Relaxed surfaces of CsSbSn (Pnma)

Miller indices refer to the conventional cell with roughly a = 10.6 Å, b = 8.0 Å, c = 13.7 Å. A slab's termination, or an adsorbate's site, needn't be the most stable one. Unless it was free, the lattice is the bulk crystal's, which may come from another functional.

A (001) slab (8 Cs, 8 Sb and 8 Sn atoms), relaxed in r2SCAN:
24
Lattice="8.0747 0 0 0 10.4406 0 0 0 28.0705" pbc="T T F"
Cs 2.019 5.591 8.326
Sn 4.601 8.566 8.598
Sn 7.511 8.566 8.598
Sb 6.056 6.142 9.279
Cs 6.056 1.713 9.633
Sb 2.019 2.123 10.236
Sb 6.056 8.313 11.121
Cs 2.019 8.624 11.816
Sb 2.019 4.309 12.117
Sn 0.565 1.878 12.728
Sn 3.472 1.878 12.728
Cs 6.056 4.941 13.2
Cs 6.056 10.162 14.87
Sn 0.565 7.098 15.342
Sn 3.472 7.098 15.342
Sb 2.019 9.529 15.953
Cs 2.019 3.403 16.255
Sb 6.056 3.093 16.95
Sb 2.019 7.344 17.835
Cs 6.056 6.933 18.437
Sb 6.056 0.922 18.791
Sn 4.601 3.346 19.472
Sn 7.511 3.346 19.472
Cs 2.019 0.37 19.745

A (100) slab (8 Cs, 8 Sb and 8 Sn atoms), relaxed in r2SCAN:
24
Lattice="8.0747 0 0 0 13.4319 0 0 0 26.2442" pbc="T T F"
Cs 2.019 4.155 8.352
Sb 6.056 5.073 8.806
Sn 0.562 11.534 9.567
Sn 3.475 11.534 9.567
Sb 2.019 0.596 9.864
Cs 6.056 1.127 10.272
Sb 6.056 7.214 10.667
Cs 2.019 8.108 11.217
Sn 4.604 4.793 11.318
Sn 7.508 4.793 11.318
Sb 2.019 12.189 12.031
Cs 6.056 10.885 12.717
Cs 2.019 2.546 13.527
Sb 6.056 1.243 14.213
Sn 0.567 8.639 14.926
Sn 3.471 8.639 14.926
Cs 6.056 5.324 15.028
Sb 2.019 6.218 15.577
Cs 2.019 12.305 15.972
Sb 6.056 12.836 16.38
Sn 4.599 1.898 16.677
Sn 7.513 1.898 16.677
Sb 2.019 8.359 17.438
Cs 6.056 9.277 17.892

A (102) slab (16 Cs, 16 Sb and 16 Sn atoms), relaxed in r2SCAN:
48
Lattice="8.0747 0 0 0 24.8281 0 0 0 27.7273" pbc="T T F"
Cs 2.019 5.25 8.38
Sb 2.019 9.093 9.125
Cs 2.019 23.259 9.219
Cs 2.019 12.978 9.351
Sb 6.056 22.555 9.484
Sb 6.056 19.718 9.858
Sn 0.54 2.055 10.153
Sn 3.497 2.055 10.153
Sb 6.056 13.17 10.407
Cs 2.019 18.557 10.626
Sn 0.544 7.585 11.103
Sn 3.493 7.585 11.103
Sn 4.613 15.587 11.087
Sn 7.499 15.587 11.087
Sn 4.609 21.42 11.729
Sn 7.503 21.42 11.729
Cs 6.056 4.695 11.875
Sb 2.019 9.941 11.874
Sb 2.019 3.697 12.055
Sb 2.019 0.823 12.313
Cs 6.056 0.205 12.847
Cs 6.056 10.027 12.909
Sb 6.056 14.077 13.11
Cs 6.056 18.227 13.828
Cs 2.019 13.868 13.899
Sb 2.019 18.017 14.617
Cs 2.019 22.067 14.819
Cs 2.019 7.061 14.88
Sb 6.056 6.444 15.414
Sb 6.056 3.57 15.672
Cs 2.019 2.572 15.852
Sb 6.056 22.153 15.853
Sn 0.572 10.675 15.998
Sn 3.466 10.675 15.998
Sn 0.576 16.507 16.64
Sn 3.462 16.507 16.64
Sn 4.582 24.51 16.625
Sn 7.53 24.51 16.625
Cs 6.056 13.537 17.102
Sb 2.019 18.925 17.321
Sn 4.578 5.211 17.574
Sn 7.534 5.211 17.574
Sb 2.019 12.376 17.87
Sb 2.019 9.54 18.243
Cs 6.056 19.117 18.376
Cs 6.056 8.836 18.509
Sb 6.056 23.002 18.602
Cs 6.056 2.016 19.347
